Relaxed structures: GaS on MoSe2

In the stack, the two sheets are strained by up to about 3% to share a cell.

The stack (Ga26Mo16S26Se32), relaxed in r2SCAN+rVV10:
100
Lattice="13.0605 0 0 -6.5302 11.3107 0 0 0 25.4259" pbc="T T F"
Se 0.001 1.885 6.981
Se 3.267 1.884 6.986
Se 6.53 1.885 6.986
Se 9.794 1.887 6.983
Se -1.632 4.715 6.984
Se 1.635 4.714 6.985
Se 4.897 4.713 6.987
Se 8.163 4.714 6.986
Se -3.265 7.539 6.986
Se 0 7.541 6.988
Se 3.264 7.539 6.986
Se 6.529 7.539 6.986
Se -4.898 10.366 6.983
Se -1.632 10.368 6.986
Se 1.63 10.369 6.985
Se 4.897 10.368 6.981
Mo 6.529 0.001 8.662
Mo 9.793 0.003 8.655
Mo -1.63 2.829 8.654
Mo 1.635 2.826 8.656
Mo 4.898 2.827 8.662
Mo 8.163 2.83 8.659
Mo -3.263 5.656 8.662
Mo 0.003 5.656 8.66
Mo 3.266 5.656 8.663
Mo 6.53 5.655 8.663
Mo -1.633 8.482 8.663
Mo 1.632 8.485 8.662
Mo 4.895 8.483 8.658
Mo 8.161 8.48 8.66
Mo -3.266 11.308 8.659
Mo 6.529 11.309 8.653
Se 0.002 1.882 10.322
Se 3.264 1.879 10.334
Se 6.532 1.888 10.338
Se 9.8 1.89 10.327
Se -1.625 4.712 10.333
Se 1.635 4.708 10.335
Se 4.898 4.711 10.34
Se 8.166 4.714 10.338
Se -3.266 7.54 10.339
Se 0.001 7.541 10.34
Se 3.262 7.545 10.337
Se 6.525 7.542 10.335
Se -4.903 10.364 10.329
Se -1.636 10.366 10.34
Se 1.632 10.374 10.335
Se 4.893 10.372 10.324
S 5.836 0.458 13.844
S 3.326 3.075 13.846
S 6.838 3.938 13.846
S -2.71 4.809 13.849
S 0.807 5.682 13.844
S 4.331 6.549 13.845
S 7.848 7.421 13.844
S -1.699 8.292 13.844
S 1.818 9.154 13.846
S 9.35 1.325 13.854
S -0.195 2.203 13.859
S 5.338 10.028 13.857
S -4.205 10.908 13.853
Ga 0.313 0.171 14.908
Ga 3.829 1.044 14.907
Ga 7.341 1.908 14.906
Ga 10.857 2.78 14.907
Ga 1.316 3.655 14.905
Ga 4.831 4.523 14.906
Ga 8.346 5.389 14.905
Ga -1.199 6.261 14.904
Ga 2.318 7.128 14.904
Ga 5.838 7.997 14.906
Ga -3.709 8.869 14.905
Ga -0.193 9.74 14.906
Ga 3.324 10.607 14.906
Ga 0.31 0.171 17.349
Ga 3.828 1.044 17.349
Ga 7.344 1.91 17.349
Ga 10.858 2.78 17.348
Ga 1.316 3.651 17.349
Ga 4.832 4.522 17.349
Ga 8.347 5.389 17.349
Ga -1.199 6.26 17.348
Ga 2.318 7.128 17.348
Ga -3.711 8.871 17.349
Ga -0.192 9.739 17.349
Ga 3.325 10.608 17.349
Ga 5.835 8 17.35
S 5.835 0.459 18.407
S 9.353 1.329 18.407
S -0.193 2.199 18.406
S 3.326 3.072 18.408
S 6.84 3.94 18.409
S -2.704 4.809 18.408
S 0.81 5.681 18.407
S 4.327 6.551 18.409
S 7.845 7.42 18.407
S -1.699 8.291 18.409
S 1.819 9.159 18.407
S 5.333 10.032 18.408
S -4.21 10.903 18.407
